Relaxed surfaces of MgLiSe2Cs3I2 (I-4m2)

Miller indices refer to the conventional cell with roughly a = 4.4 Å, c = 32.8 Å. A slab's termination, or an adsorbate's site, needn't be the most stable one. Unless it was free, the lattice is the bulk crystal's, which may come from another functional.

A (001) slab (6 Cs, 4 I, 2 Li, 2 Mg and 4 Se atoms), relaxed in r2SCAN+rVV10 with the first 12 atoms held:
18
Lattice="6.245 0 0 0 6.245 0 0 0 32.7659" pbc="T T F"
I 1.561 1.561 12.811
I 4.684 4.684 12.811
Cs 4.684 1.561 15.122
Cs 1.561 4.684 15.122
Se 1.561 1.561 17.323
Se 4.684 4.684 17.323
Li 0 0 18.693
Mg 3.122 0 18.693
Mg 0 3.122 18.693
Li 3.122 3.122 18.693
Se 4.684 1.561 20.064
Se 1.561 4.684 20.064
I 1.561 1.561 8.454
Cs 4.684 1.561 10.473
Cs 1.561 4.684 10.473
Cs 1.561 1.561 22.29
Cs 4.684 4.684 22.29
I 1.561 4.684 24.31

A (001) slab (6 Cs, 4 I, 2 Li, 2 Mg and 4 Se atoms), relaxed in r2SCAN+rVV10:
18
Lattice="6.245 0 0 0 6.245 0 0 0 32.7659" pbc="T T F"
Cs 1.561 1.561 8.627
I 4.684 1.561 10.495
I 1.561 4.684 10.497
Cs 4.684 4.684 12.72
Cs 1.561 1.561 12.902
Se 4.684 1.561 15.005
Se 1.561 4.684 15.019
Li 3.127 0 16.383
Mg 6.237 0 16.383
Mg 3.131 3.122 16.383
Li 6.24 3.122 16.383
Se 1.561 1.561 17.747
Se 4.684 4.684 17.76
Cs 1.561 4.684 19.863
Cs 4.684 1.561 20.046
I 1.561 1.561 22.268
I 4.684 4.684 22.271
Cs 1.561 4.684 24.139

A (001) slab (3 Cs, 2 I, 1 Li, 1 Mg and 2 Se atoms), relaxed in r2SCAN+rVV10 with the first 3 atoms held:
9
Lattice="4.4159 0 0 0 4.4159 0 0 0 30.5651" pbc="T T F"
Cs 2.208 0 13.132
I 0 2.208 15.443
Cs 2.208 0 17.753
Se 2.208 0 8.516
Mg 0 0 9.712
Li 2.208 2.208 9.684
Se 0 2.208 11.181
I 0 2.208 20.324
Cs 2.208 0 22.432

A (107) slab (12 Cs, 8 I, 4 Li, 4 Mg and 8 Se atoms), relaxed in r2SCAN+rVV10 with the first 18 atoms held:
36
Lattice="4.4159 0 0 -2.2079 22.5249 0 0 0 27.6232" pbc="T T F"
Mg 2.208 19.495 11.402
Se 2.208 16.983 12.068
Cs 0 1.083 12.247
I 2.208 4.279 12.226
Cs 0 7.475 12.205
I 2.208 10.671 12.185
Cs 0 13.867 12.164
Se 0 20.492 12.343
Li 0 17.98 13.009
Mg 2.208 16.465 14.615
Se 2.208 13.953 15.281
I 2.208 1.249 15.439
Cs 0 4.445 15.418
I 2.208 7.641 15.397
Cs 0 10.837 15.377
Cs 2.208 20.578 15.459
Se 0 17.462 15.555
Li 0 14.95 16.221
Mg 2.208 22.378 8.435
I 2.208 13.738 8.848
Se 2.208 0.996 8.877
I 2.208 7.372 8.908
Se 2.208 19.917 8.859
Cs 0 10.596 9.045
Cs 0 16.814 9.047
Cs 0 4.284 9.095
Li 0 20.866 9.774
Mg 2.208 13.42 17.869
Se 2.208 10.927 18.441
Cs 0 7.896 18.548
I 2.208 4.544 18.618
Cs 0 1.349 18.659
Se 0 14.458 18.736
Cs 2.208 17.449 18.679
I 0 20.687 18.678
Li 0 11.885 19.204

A (1 1 14) slab (18 Cs, 12 I, 6 Li, 6 Mg and 12 Se atoms), relaxed in r2SCAN+rVV10 with the first 18 atoms held:
54
Lattice="6.245 0 0 0 27.3175 0 0 0 26.0649" pbc="T T F"
Se 1.561 15.088 11.936
Cs 1.561 11.269 12.048
Cs 1.561 3.5 12.096
I 1.561 7.385 12.072
Li 0 17.159 12.096
Mg 3.122 17.159 12.096
Cs 1.561 23.049 12.144
I 1.561 26.933 12.12
Se 1.561 19.23 12.256
Se 4.684 12.589 13.809
I 4.684 4.886 13.945
Cs 4.684 8.771 13.921
Cs 4.684 1.002 13.969
Mg 0 14.661 13.969
Li 3.122 14.661 13.969
Cs 4.684 20.55 14.017
I 4.684 24.435 13.993
Se 4.684 16.732 14.129
Se 1.515 20.083 8.201
I 1.566 4.886 8.305
Cs 1.562 8.801 8.333
I 1.56 12.646 8.252
Cs 1.564 16.433 8.325
Cs 1.584 0.886 8.424
Li 0.124 22.254 8.483
Se 1.639 24.236 8.591
Mg 2.882 22.14 8.658
I 4.684 9.815 10.148
Se 4.68 17.52 10.057
I 4.696 2.018 10.185
Cs 4.686 5.885 10.208
Cs 4.68 13.664 10.191
Li 3.12 19.579 10.163
Mg 6.227 19.606 10.182
Se 4.706 21.704 10.346
Cs 4.73 25.445 10.302
Se 1.584 10.116 15.719
Cs 1.607 6.375 15.763
I 1.574 2.484 15.88
Mg 3.105 12.214 15.883
Li 6.243 12.241 15.902
Cs 1.557 18.155 15.874
I 1.562 22.005 15.917
Cs 1.564 25.935 15.857
Se 1.558 14.299 16.008
Mg 6.005 9.68 17.407
Se 4.762 7.583 17.474
Cs 4.707 3.616 17.641
Li 3.246 9.566 17.582
Cs 4.687 15.387 17.74
Cs 4.685 23.019 17.732
I 4.683 19.173 17.813
I 4.688 26.934 17.76
Se 4.637 11.737 17.864

A (105) slab (18 Cs, 12 I, 6 Li, 6 Mg and 12 Se atoms), relaxed in r2SCAN+rVV10 with the first 20 atoms held:
54
Lattice="8.8318 0 0 -2.2079 19.7578 0 0 0 27.3667" pbc="T T F"
I 2.208 1.309 11.852
I 6.624 1.309 11.852
Cs 2.208 17.917 12.392
Cs 6.624 17.917 12.392
I 0 14.767 12.932
I 4.416 14.767 12.932
Mg 2.208 7.421 13.308
Mg 6.624 7.421 13.308
Cs 2.208 11.616 13.472
Cs 6.624 11.616 13.472
Se 0 8.558 14.074
Se 4.416 8.558 14.074
Se 2.208 5.051 14.373
Se 6.624 5.051 14.373
Cs 0 1.992 14.975
Cs 4.416 1.992 14.975
Li 0 6.187 15.139
Li 4.416 6.187 15.139
I 0 18.599 15.514
I 4.416 18.599 15.514
I 2.208 3.456 8.136
Cs 0.052 0.502 8.819
Cs 4.364 0.502 8.819
I 0 17.201 9.162
I 4.416 17.215 9.161
Mg 2.209 9.816 9.874
Mg 6.624 9.802 9.871
Cs 2.21 14.165 9.869
Cs 6.622 14.163 9.868
Se -0.004 11.016 10.121
Se 4.421 11.017 10.123
Se 2.208 7.49 10.738
Se 6.624 7.465 10.728
Cs 0.076 4.528 11.302
Cs 4.34 4.529 11.303
Li 0.002 8.557 11.487
Li 4.415 8.555 11.489
Cs 2.295 15.3 16.311
Cs 6.537 15.299 16.312
I 0 12.228 16.593
I 4.416 12.151 16.55
Mg 2.209 5.008 17.002
Mg 6.623 5.016 16.996
Cs 2.2 9.087 17.176
Cs 6.632 9.087 17.176
Se 0.001 6.17 17.693
Se 4.415 6.172 17.693
Se 2.209 2.659 17.992
Se 6.624 2.67 17.993
Cs 2.27 19.626 18.521
Cs 6.562 19.625 18.52
Li 0.002 3.748 18.591
Li 4.414 3.75 18.592
I 4.416 16.593 19.266
